Relaxed structures: amorphous Ti62Ba19Si12Bi7 oxide

A learned potential made each cell by melting and quenching, and DFT then relaxed it at 0 K.

A cell of the glass, with its volume free (Ba7Bi2O62Si4Ti22), relaxed in r2SCAN+rVV10:
97
Lattice="10.9919 0 0 0 10.9919 0 0 0 10.9919" pbc="T T T"
O 2.663 9.327 0.121
O 2.593 3.505 0.378
Ti 5.934 3.835 0.411
O 7.922 8.234 0.429
O 3.326 0.983 0.778
O 9.405 5.832 0.896
O 0.735 7.446 0.939
O 4.928 7.972 1.005
Ba 9.698 3.099 1.099
Ti 6.295 9.205 1.071
O 7.115 2.484 1.175
O 7.881 10.729 1.203
O 10.65 9.814 1.373
O 2.848 5.741 1.497
O 6.847 5.877 1.452
O 5.407 10.736 1.803
O 4.814 3.929 1.995
Ti 6.865 1.058 2.177
Ti 2.749 3.977 2.171
Ti 8.847 9.242 2.156
Ti 3.836 0.512 2.629
O 0.12 1.342 2.566
O 0.946 3.93 2.724
Bi 4.786 6.219 2.67
Ti 8.254 6.237 2.65
O 2.141 10.459 2.72
O 9.618 7.576 2.769
O 7.117 8.825 2.768
Bi 0.738 6.9 2.973
Ti 0.246 10.588 3.064
O 5.367 1.654 3.271
O 2.83 2.161 3.271
O 8.621 4.667 3.319
O 8.084 1.461 3.537
O 3.133 7.614 3.549
O 9.448 10.163 3.577
Ti 0.968 2.468 3.845
O 3.433 4.698 3.877
O 0.791 8.797 4.004
Ti 4.847 3.309 4.098
Ti 2.667 9.18 4.18
O 4.043 10.471 4.195
O 7.55 6.746 4.342
O 6.002 4.7 4.364
O 10.177 2.889 4.599
Si 8.742 2.153 4.833
O 0.588 0.422 4.968
Ti 7.711 5.104 5.15
Ba 7.388 9.729 5.305
O 1.469 3.195 5.508
O 7.786 3.175 5.603
O 9.642 5.366 5.738
O 4.497 2.908 5.768
O 9.095 0.996 5.951
Ti 10.865 4.09 6.137
O 2.81 8.956 6.109
Si 10.51 0.16 6.206
Ba 2.936 1.043 6.39
Ba 3.596 5.231 6.448
O 9.98 9.698 6.51
O 5.018 7.531 6.757
O 5.111 10.216 6.841
O 7.054 5.43 6.937
Si 4.151 8.894 7.006
O 1.06 5.242 7.149
Ba 10.428 7.421 7.184
O 7.788 8.272 7.402
O 0.295 0.763 7.523
O 10.482 3.402 7.742
Ti 6.619 7.023 7.692
Ba 7.769 2.918 8.253
O 6.788 0.541 8.496
O 3.854 9.082 8.585
Ti 1.074 4.109 8.688
Ti 5.243 10.769 8.74
O 3.832 0.933 8.862
O 2.889 4.27 8.856
Si 0.172 1.131 9.136
O 1.36 2.249 9.368
O 9.086 6.489 9.451
O 6.345 6.977 9.481
Ba 8.619 9.982 9.516
O 9.705 1.564 9.653
O 2.982 6.967 9.839
O 10.913 8.238 9.758
O 0.6 10.777 9.943
O 0.605 5.116 10.124
O 5.663 9.697 10.253
Ti 3.32 1.994 10.366
O 5.074 2.648 10.378
O 7.407 4.458 10.365
Ti 3.967 8.397 10.383
Ti 3.113 5.292 10.541
Ti 7.641 6.316 10.642
O 4.826 5.242 10.717
Ti 10.545 6.552 10.661
Ti 0.836 9.268 10.983

A cell of the glass, with its volume free (Ba7Bi2O64Si5Ti22), relaxed in r2SCAN+rVV10:
100
Lattice="11.1195 0 0 0 11.1195 0 0 0 11.1195" pbc="T T T"
Ti 2.527 2.288 0.033
Ba 0.415 10.264 0.046
O 4.417 1.752 0.34
O 10.05 4.997 0.378
Ti 0.819 5.045 0.676
O 6.984 1.127 0.827
Si 8.6 1.289 0.794
O 1.198 3.202 0.863
Ti 4.081 11.105 0.891
O 3.971 9.187 1.07
O 2.361 0.581 1.153
O 2.702 5.31 1.169
Ti 6.17 4.939 1.382
O 6.904 9.374 1.387
O 4.782 3.793 1.566
Ti 8.022 7.912 1.744
Ti 5.747 2.197 1.912
O 0.563 6.457 1.943
O 7.136 3.466 1.975
O 9.768 8.357 1.959
Bi 2.958 7.45 2.058
O 9.342 1.41 2.239
O 7.626 6.099 2.247
O 5.072 0.231 2.382
O 1.185 8.863 2.463
O 5.125 6.252 2.711
Si 11.096 7.785 2.706
Ti 6.313 9.99 3.086
Ba 9.396 4.051 3.157
O 7.271 8.219 3.525
O 5.352 2.395 3.721
O 7.52 11.036 3.712
Ba 3.499 4.3 3.809
Ba 1.709 0.152 3.867
Ti 6.451 6.499 3.871
O 0.851 4.429 4.02
O 10.302 10.48 4.036
Ti 9.259 0.721 4.162
O 10.758 7.247 4.216
O 4.95 9.393 4.291
O 6.479 4.79 4.618
O 8.136 2.436 4.696
O 10.738 1.932 4.754
O 2.304 2.381 5.118
Ti 0.599 5.789 5.086
O 2.29 6.595 5.077
Ti 6.498 2.659 5.154
O 5.704 7.174 5.508
Ti 0.805 2.97 5.706
Si 5.32 8.753 5.739
O 1.5 9.731 5.808
O 10.219 4.814 5.868
O 6.057 1.024 6.042
O 8.634 0.144 6.147
Ba 10.101 9.038 6.242
O 4.223 5.094 6.34
O 6.615 9.522 6.38
Ti 6.115 5.279 6.614
O 7.862 5.99 6.568
O 1.479 4.809 6.652
Si 7.096 11.062 6.667
Ti 2.78 6.037 6.835
O 4.079 8.814 6.775
O 6.384 3.505 6.893
Ti 2.43 9.495 7.229
O 0.789 2.071 7.393
Ti 9.32 5.373 7.393
O 1.599 7.673 7.496
O 2.898 0.282 7.585
O 10.261 6.871 7.876
Si 1.5 0.846 8.195
O 7.051 0.248 8.291
O 0.466 10.726 8.321
Ba 9.492 1.337 8.414
O 5.879 5.766 8.4
Ba 4.893 1.841 8.5
O 9.436 3.885 8.58
O 3.194 6.228 8.764
O 8.877 9.116 8.819
O 8.387 6.018 9.215
Ti 1.627 7.365 9.326
O 2.545 9.116 9.276
Ti 9.483 7.591 9.47
O 1.801 1.388 9.735
O 5.708 8.157 9.69
Ti 6.572 6.42 9.863
O 3.366 3.635 10.093
O 1.28 5.54 10.147
O 0.041 7.931 10.177
Bi 7.255 9.979 10.192
O 4.668 10.571 10.247
Ti 8.885 4.308 10.318
Ti 4.103 8.809 10.285
Ti 3.403 5.398 10.496
O 7.124 4.739 10.837
O 8.951 2.566 10.922
O 8.053 7.688 10.95
O 9.117 0.021 10.984
O 2.827 7.429 10.966
O 5.113 5.985 11.096

A cell of the glass, with its volume free (Ba6Bi4O64Si4Ti22), relaxed in r2SCAN+rVV10:
100
Lattice="11.0277 0 0 0 11.0277 0 0 0 11.0277" pbc="T T T"
O 3.522 3.699 0.022
Ti 1.988 8.198 0.137
O 3.871 0.958 0.167
Ba 8.714 8.953 0.233
O 1.098 4.802 0.325
O 7.808 4.824 0.315
O 1.153 9.769 0.278
Si 10.817 5.772 0.356
O 8.127 2.044 0.467
O 6.23 7.306 0.518
Ti 2.14 0.333 0.58
O 6.661 10.775 0.655
Ti 2.922 5.176 0.767
O 5.813 3.678 1.055
O 1.218 1.682 1.204
Ti 4.381 2.374 1.3
Ti 6.261 5.634 1.327
O 10.235 3.369 1.635
O 9.796 5.988 1.597
O 9.165 0.075 1.77
Ti 7.479 0.937 1.9
O 4.431 5.736 1.909
O 2.656 7.711 1.913
Ti 8.773 4.123 2.184
O 2.804 10.556 2.238
O 5.617 1.4 2.373
Ba 5.107 9.457 2.508
O 3.35 2.796 2.649
O 2.059 5.153 2.623
O 7.307 5.673 2.731
O 0.277 10.088 2.819
O 7.779 2.699 2.946
Bi 1.127 3.081 2.935
O 8.872 8.491 2.875
Ti 3.176 6.503 3.245
Ti 9.572 10.21 3.315
Ti 9.371 6.781 3.408
Si 1.725 10.424 3.434
O 7.345 10.681 3.446
O 0.038 7.136 3.793
O 9.452 4.688 3.852
Bi 5.877 3.175 4
O 1.7 0.904 4.12
O 4.598 7.553 4.185
O 9.367 0.61 4.588
O 4.124 4.976 4.568
O 2.044 9.422 4.662
O 2.379 6.728 5.073
O 8.744 6.7 5.146
Ti 7.517 0.202 5.183
Ti 0.802 8.008 5.193
O 10.382 9.494 5.281
O 4.19 0.064 5.431
O 6.562 1.664 5.437
O 1.078 4.079 5.456
O 7.068 4.348 5.547
Ti 8.766 4.882 5.619
Ti 2.599 0.923 5.758
Ti 2.919 4.511 5.764
Ti 4.192 7.174 5.891
O 6.418 9.9 6.002
O 3.186 2.616 6.064
Ti 10.281 0.022 6.269
O 0.44 1.549 6.305
O 9.76 3.55 6.475
Si 0.303 3.171 6.607
Si 4.924 10.223 6.622
O 5.804 6.662 6.671
O 0.229 7.493 6.739
O 4.172 8.776 6.825
O 8.562 0.087 6.858
O 3.429 5.554 7.136
Ba 8.408 8.292 7.136
O 2.344 11.002 7.312
Ti 6.336 5.085 7.362
O 5.509 3.438 7.505
O 8.218 5.499 7.5
Bi 6.874 1.83 7.833
O 5.071 0.117 7.995
O 10.765 10.278 7.997
O 0.946 3.482 8.054
Ba 1.233 6.12 8.523
Ti 1.412 10.237 8.691
Ba 3.37 2.411 8.788
O 8.056 3.35 9.131
O 6.301 5.458 9.223
O 2.075 8.601 9.218
Ti 8.286 5.526 9.443
O 6.61 9.448 9.389
O 8.511 7.24 9.48
Bi 5.14 7.606 9.706
O 1.586 0.698 9.76
O 5.949 1.724 9.882
O 10.069 5.163 10.054
Ba 10.582 2.462 10.221
Ti 5.553 10.673 10.151
Ti 7.018 3.105 10.647
O 3.163 6.564 10.561
O 4.292 9.422 10.73
O 0.382 7.262 11.021

A cell of the glass, with its volume free (Ba7Bi2O64Si4Ti23), relaxed in r2SCAN+rVV10:
100
Lattice="11.1162 0 0 0 11.1162 0 0 0 11.1162" pbc="T T T"
O 10.286 5.828 0.13
O 5.601 7.759 0.099
Ba 4.371 0.415 0.186
O 4.053 3.199 0.506
O 8.651 3.549 0.596
Ti 7.625 1.804 0.718
Ti 10.43 2.558 0.706
O 5.916 5.056 0.691
O 9.418 1.052 0.791
O 0.971 1.705 0.875
Ti 0.733 6.783 1.045
O 7.064 11.112 1.177
Si 5.239 3.787 1.44
Ti 6.485 6.824 1.449
Bi 0.081 10.381 1.444
O 1.929 5.619 1.453
Ti 9.396 5.07 1.579
O 6.349 2.645 1.845
O 4.125 9.486 1.767
O 1.238 8.43 1.928
Bi 2.361 3.186 2.129
O 10.656 3.846 2.094
O 9.312 9.089 2.282
O 10.391 6.592 2.44
O 6.756 8.496 2.392
O 3.481 1.213 2.468
O 7.834 5.734 2.459
O 4.987 6.764 2.564
Ti 7.662 10.189 2.573
O 4.449 4.167 2.847
Ti 4.832 8.745 3.084
Si 9.833 7.881 3.257
O 1.334 10.624 3.424
O 8.807 0.295 3.544
Ti 1.684 8.886 3.824
O 6.219 10.538 3.771
O 3.135 7.507 3.854
Ti 2.883 0.624 4.036
Ti 3.972 5.752 4.036
O 1.736 2.157 4.082
O 11.036 8.373 4.218
O 8.673 7.443 4.275
O 2.454 4.7 4.416
O 3.599 9.811 4.379
Ti 7.613 5.895 4.548
Ba 6.264 2.657 4.584
O 5.82 5.412 4.669
O 8.41 4.297 4.818
O 4.206 1.415 5.124
Ti 9.479 0.601 5.208
O 5.534 8.317 5.208
O 10.655 2.048 5.322
Ti 1.343 3.495 5.327
Ti 6.359 9.927 5.493
Ti 3.584 8.201 5.759
O 1.814 8.761 5.823
O 11.052 4.526 5.903
O 3.928 6.334 5.931
O 8.056 9.991 5.969
O 8.29 1.675 6.06
Ti 9.499 3.383 6.071
O 10.609 10.507 6.137
O 2.305 0.299 6.163
O 7.508 6.462 6.298
Ba 9.726 7.99 6.614
Ti 5.743 5.991 6.758
O 5.647 11.038 6.775
Ti 4.024 0.815 6.868
O 2.113 3.114 6.927
Ti 1.03 10.475 7.038
O 5.995 4.377 7.16
O 4.063 8.558 7.463
O 4.439 2.312 7.823
O 9.281 3.614 7.774
Si 3.152 3.224 8.216
O 0.468 0.575 8.348
O 0.807 8.983 8.253
Ba 7.857 0.207 8.404
O 3.467 10.922 8.471
O 3.25 4.741 8.617
O 6.023 6.778 8.591
Ba 0.409 4.834 8.673
O 9.729 6.595 8.759
Si 4.125 9.479 8.775
O 8.309 8.818 9.317
O 5.675 9.647 9.286
O 2.413 2.36 9.431
Ba 7.461 4.474 9.365
Ti 6.631 8.025 9.735
Ti 1.029 1.312 9.885
O 3.232 8.796 9.942
Ti 1.326 8.854 9.934
O 10.819 2.649 10.027
O 6.966 1.858 10.243
Ti 9.427 7.522 10.199
O 1.337 7.029 10.36
Ba 3.727 6.119 10.61
O 1.38 10.655 10.696
O 10.704 8.723 10.941
O 7.852 6.871 10.956

A cell of the glass, with its volume free (Ba7Bi2O64Si5Ti22), relaxed in r2SCAN+rVV10:
100
Lattice="11.081 0 0 0 11.081 0 0 0 11.081" pbc="T T T"
O 8.995 9.907 0.025
O 3.868 8.073 0.059
O 10.137 3.447 0.578
Ti 2.081 4.006 0.718
O 10.811 0.209 0.988
Ti 1.578 0.369 1.156
Ba 5.316 1.527 1.292
O 8.353 5.659 1.295
Ti 10.568 6.341 1.329
O 5.729 6.855 1.275
O 1.979 9.637 1.322
O 3.532 4.801 1.451
Si 4.453 7.858 1.541
O 1.825 2.47 1.643
O 1.165 5.382 1.68
O 8.242 1.117 1.883
Ti 9.167 10.684 1.868
O 10.314 7.887 1.959
O 5.083 9.284 2.051
O 6.051 3.913 2.231
Ti 6.735 5.6 2.164
O 7.675 9.46 2.235
Bi 8.89 3.183 2.264
O 3.474 7.299 2.68
O 1.913 0.497 2.949
Ti 2.654 5.6 3.03
O 10.098 5.382 3.104
Si 6.31 9.543 3.139
O 10.586 2.201 3.16
Ti 1.245 2.211 3.537
O 9.972 10.525 3.523
O 6.067 0.021 3.552
O 1.566 4.012 3.845
O 4.542 2.315 3.911
O 6.739 5.65 3.918
Ti 5.697 3.799 4.089
O 1.501 6.515 4.095
Ba 2.074 9.226 4.137
Ba 9.02 8.118 4.174
O 3.94 4.897 4.358
O 6.386 8.541 4.368
Ti 0.141 5.22 4.464
O 7.131 2.924 4.729
Ti 5.059 0.817 4.877
Bi 9.716 0.992 5.065
O 0.881 1.463 5.285
O 3.823 10.848 5.42
O 10.469 3.878 5.543
O 10.602 6.681 5.608
Si 3.732 4.489 5.967
O 8.931 10.297 6.012
O 5.352 4.063 6.147
Ba 6.357 6.798 6.342
O 2.724 3.307 6.372
O 5.964 1.151 6.481
Ti 6.785 2.737 6.698
O 3.601 5.891 6.745
O 1.979 8.498 6.709
O 8.557 2.358 7.043
O 8.623 5.297 6.999
Ti 1.581 1.846 7.059
O 8.668 8.033 7.146
Ti 9.768 3.852 7.214
Ti 9.967 6.669 7.247
O 1.182 11.068 7.354
Si 8.647 9.662 7.479
Ti 3.12 7.464 7.774
O 0.216 2.599 7.936
O 10.983 5.221 7.977
O 4.819 7.919 8.024
Ti 0.985 9.456 8.091
O 7.28 9.932 8.241
Ba 4.765 10.631 8.183
O 2.956 1.542 8.418
O 0.078 7.645 8.412
O 9.97 10.026 8.404
O 6.434 3.125 8.463
O 2.624 8.991 9.001
O 2.495 6.298 9.109
O 9.209 3.801 9.207
Ti 0.697 6.118 9.477
Ti 7.578 2.197 9.676
O 7.238 6.046 9.716
Ba 4.808 5.061 9.778
O 9.42 1.399 9.882
Si 2.664 1.703 9.99
Ti 10.712 2.914 10.03
O 0.78 9.953 10.042
O 6.502 0.919 10.153
O 0.992 4.328 10.207
Ti 10.197 10.795 10.184
O 1.052 1.626 10.34
O 3.35 3.075 10.535
Ti 8.435 5.035 10.47
O 10.005 6.092 10.536
Ba 6.988 8.572 10.46
Ti 2.057 8.686 10.848
O 3.188 0.51 10.986
O 7.378 3.432 11.037
O 1.007 7.257 11.069

A cell of the glass, with its volume free (Ba7Bi2O62Si4Ti22), relaxed in r2SCAN+rVV10:
97
Lattice="10.8612 0 0 0 10.8612 0 0 0 10.8612" pbc="T T T"
O 9.649 6.299 0.413
O 7.94 10.654 0.437
Bi 8.129 8.093 0.596
Ba 4.104 7.006 0.762
Ti 5.966 10.617 0.796
O 6.041 8.824 0.87
O 9.131 3.516 1.047
O 1.449 10.781 1.042
Ti 8.279 1.804 1.137
O 1.438 6.713 1.108
O 4.093 10.847 1.144
Si 0.495 1.214 1.214
O 3.843 3.638 1.18
O 7.138 6.143 1.215
O 6.402 1.762 1.317
O 9.866 0.735 1.659
O 1.035 2.219 2.374
O 8.917 8.833 2.632
Ba 0.198 4.806 2.665
Ti 6.887 5.461 2.783
O 4.969 5.637 2.834
O 3.524 8.56 2.815
Ba 0.87 8.86 2.772
O 5.976 10.803 2.788
Ti 4.363 3.89 2.972
Ti 4.071 10.218 3.034
O 7.965 1.474 3.117
Si 6.198 1.669 3.133
O 6.279 3.438 3.14
O 4.375 1.915 3.278
Ti 8.866 10.647 3.297
O 8.552 4.894 3.556
O 2.518 0.056 3.733
Ti 2.363 1.961 3.657
O 2.673 3.944 3.688
O 6.995 7.096 3.755
O 10.287 10.751 4.237
O 10.18 7.184 4.295
Ti 8.47 7.963 4.444
O 7.759 9.876 4.678
O 4.786 9.744 4.809
O 6.202 1.361 4.947
Ba 4.669 7.12 5.003
O 1.607 2.082 5.203
O 4.922 4.265 5.185
Si 8.662 4.746 5.177
O 7.95 3.381 5.637
O 10.263 4.765 5.601
Ti 6.164 10.353 5.68
O 8.197 6.172 5.845
Ti 5.959 3.084 5.924
Ba 9.852 1.683 6.228
Ti 10.253 6.663 6.227
O 9.183 8.359 6.194
O 1.307 6.631 6.449
Ba 2.589 4.181 6.582
Ba 2.454 0.18 6.704
O 6.593 8.663 6.685
O 4.622 2.321 7.028
O 3.144 8.454 7.076
O 5.023 10.637 7.254
O 6.545 4.132 7.49
O 4.762 6.305 7.511
O 0.613 8.899 7.492
Si 1.78 7.73 7.587
O 0.931 2.446 7.699
Ti 8.165 7.854 7.738
O 7.261 1.356 7.867
O 9.647 6.71 8.003
Bi 4.991 8.619 8.334
Ti 5.22 1.279 8.509
O 9.71 0.346 8.6
Ti 5.912 5.501 8.605
Ti 7.67 3.131 8.726
O 9.48 3.475 8.763
O 6.899 7.041 8.922
O 1.812 7.037 9.048
O 8.451 9.156 8.96
Ti 10.789 9.749 9.01
O 1.417 10.691 9.209
Ti 0.702 3.143 9.281
Ti 7.981 0.2 9.353
O 2.511 3.684 9.397
O 5.728 2.755 9.521
O 3.679 1.258 9.565
O 6.039 10.738 9.658
O 7.52 4.659 9.803
O 4.726 5.119 9.948
O 0.247 4.889 10.001
O 3.446 9.156 10.06
O 8.125 1.908 10.15
Ti 4.076 3.423 10.278
O 10.733 8.587 10.443
Ti 9.228 4.68 10.486
Ti 0.544 6.78 10.463
Ti 2.814 10.703 10.518
O 0.447 2.018 10.685
